Relaxed point defects in BiAl2Se4 (P4/nnc)

Each is one defect in a periodic cell, named by the atoms that it adds and removes. Nearby atoms may have rearranged, and its site needn't be the most stable one. Unless it was free, the lattice is the bulk crystal's, which may come from another functional.

One Se vacancy (Al24Bi12Se47), relaxed in r2SCAN:
83
Lattice="7.9135 7.9135 0 -7.9135 0 -12.5057 -15.827 0 12.5057" pbc="T T T"
Se -8.475 0.894 -10.926
Bi -5.951 2.761 -10.93
Al -5.757 5.671 -9.455
Bi -5.933 2.115 -7.857
Se -11.146 0.676 -7.844
Se -8.652 3.357 -7.8
Se 0.722 7.29 -7.828
Se -4.448 4.669 -7.707
Al -9.896 1.985 -6.253
Al -5.934 5.922 -6.283
Al -1.995 1.982 -6.24
Al 1.959 5.974 -6.243
Se -16.5 0.659 -4.718
Se -8.604 0.692 -4.672
Se -11.225 3.244 -4.689
Se -3.29 3.249 -4.652
Se -7.221 4.622 -4.709
Se 0.657 4.648 -4.69
Bi -9.917 5.907 -4.703
Bi -2.014 5.939 -4.695
Se -4.702 7.268 -4.706
Se 3.236 7.207 -4.605
Al -17.781 1.955 -3.144
Al -9.924 1.97 -3.124
Al -1.977 1.966 -3.103
Al -13.867 5.906 -3.131
Al 1.958 5.858 -3.075
Al -5.973 5.951 -3.15
Se -19.111 0.703 -1.581
Se -11.241 0.703 -1.568
Se -16.466 3.225 -1.578
Se -8.614 3.248 -1.57
Se -0.704 3.299 -1.551
Se 3.292 4.508 -1.577
Se -12.583 4.627 -1.56
Se -4.695 4.616 -1.598
Bi -9.935 5.924 -1.554
Bi -2.077 5.909 -1.551
Se -7.242 7.228 -1.564
Se -3.249 0.666 -1.535
Se 0.705 7.057 -1.397
Al -17.806 1.972 -0.011
Al -9.923 1.97 -0.003
Al -1.982 1.995 0.023
Al -5.954 5.924 -0.006
Al -13.807 5.981 0.038
Al 2.143 5.801 0.053
Se -8.635 0.655 1.549
Bi -5.961 1.97 1.52
Se -12.555 7.298 1.538
Se -16.538 0.688 1.578
Bi -13.866 2.03 1.563
Se -11.18 3.282 1.575
Se -3.309 3.296 1.561
Se -18.963 3.408 1.568
Se -7.245 4.601 1.553
Se -15.131 4.679 1.589
Se -4.663 7.193 1.567
Se 3.34 7.151 1.579
Al -17.806 1.988 3.145
Al -9.911 1.95 3.117
Al -1.974 2.029 3.12
Al -5.95 5.9 3.124
Al -13.788 6.02 3.1
Se 0.711 7.008 4.489
Bi -5.958 1.881 4.646
Se -19.131 0.716 4.684
Se -11.193 0.656 4.679
Bi -13.852 2.008 4.703
Se -8.602 3.236 4.668
Se -16.525 3.284 4.709
Se -4.694 4.568 4.687
Se -12.565 4.673 4.703
Se -7.239 7.201 4.676
Al -9.897 1.951 6.237
Al -5.966 5.9 6.245
Se -16.513 0.692 7.825
Se -11.18 3.242 7.814
Se -7.242 4.606 7.819
Bi -9.9 5.927 7.819
Se -4.672 7.204 7.807
Se -7.229 7.223 10.931
Bi -9.814 5.908 10.959
